Relaxed structures: I4/mmm In(101) on Fm-3m Ir2P(111)

4 cells of In(101) on 3 of Ir2P(111), with [1-1-1] along [1-21]; the film is strained by +2.4% and +1.8% in the plane and −3.5% along its normal. The learned potential PET-MAD placed the film on the substrate, for up to three pairs of terminations. DFT then relaxed up to 6 Å on each side of the interface, with the rest of the substrate held and the rest of the film rigid, and the same atoms of each slab alone.

The interface (In20Ir24P12), relaxed in r2SCAN+rVV10:
56
Lattice="0 6.774 0 -5.8665 -3.387 0 0 0 38.4" pbc="T T F"
Ir -5.863 -1.134 7.451
Ir -3.908 2.253 7.451
Ir -1.952 5.64 7.451
P -3.907 -0.003 8.11
P -5.863 3.384 8.11
P -1.952 3.384 8.11
Ir -5.863 1.127 9.011
Ir -1.952 1.127 9.011
Ir -3.907 4.514 9.011
Ir -3.91 -0.001 10.551
Ir -5.865 3.386 10.551
Ir -1.954 3.386 10.551
P -3.91 -2.257 11.37
P -1.955 1.13 11.37
P 0 4.517 11.37
Ir -1.956 -1.129 12.16
Ir -3.911 2.258 12.16
Ir 0 2.258 12.16
Ir -5.862 1.128 13.763
Ir -1.954 1.126 13.766
Ir -3.907 4.512 13.767
P -5.864 -1.13 14.554
P -3.907 2.256 14.553
P -1.954 5.643 14.554
Ir -3.915 -0.002 15.365
Ir -5.865 3.384 15.362
Ir -1.946 3.386 15.365
Ir -5.862 -1.148 16.964
Ir -1.971 -1.125 16.96
Ir -3.889 2.263 16.953
P -5.863 3.362 17.731
P -1.93 3.398 17.748
P -3.932 0.008 17.751
Ir -5.864 1.141 18.526
Ir -1.958 1.127 18.58
Ir -3.908 4.509 18.593
In -2.432 -0.879 20.413
In -3.461 2.494 20.398
In -5.853 -1.869 20.466
In -0.032 4.372 21.184
In -1.742 0.76 23.081
In -4.498 -0.769 23.178
In -2.005 3.892 23.238
In -4.832 2.738 23.27
In -3.806 0.888 25.792
In -0.873 2.581 25.792
In -3.806 4.275 25.792
In -0.873 5.968 25.792
In -5.77 -2.494 28.334
In -2.836 -0.801 28.334
In -5.77 0.893 28.334
In -2.836 2.586 28.334
In -4.797 -0.785 30.977
In -1.864 0.908 30.977
In -4.797 2.602 30.977
In -1.864 4.295 30.977

The strained slab of I4/mmm In(101) alone (In20), relaxed in r2SCAN+rVV10:
20
Lattice="0 6.774 0 -5.8665 -3.387 0 0 0 24" pbc="T T F"
In -5.712 -2.431 6.826
In -2.776 -0.738 6.827
In -5.713 0.953 6.827
In -2.782 2.649 6.827
In -4.746 -0.748 9.435
In -1.816 0.947 9.435
In -4.755 2.638 9.435
In -1.818 4.329 9.435
In -3.777 0.949 11.994
In -0.844 2.642 11.994
In -3.777 4.336 11.994
In -0.844 6.029 11.994
In -5.74 -2.433 14.535
In -2.807 -0.74 14.535
In -5.74 0.954 14.535
In -2.807 2.647 14.535
In -4.768 -0.724 17.178
In -1.834 0.97 17.178
In -4.768 2.663 17.178
In -1.834 4.356 17.178
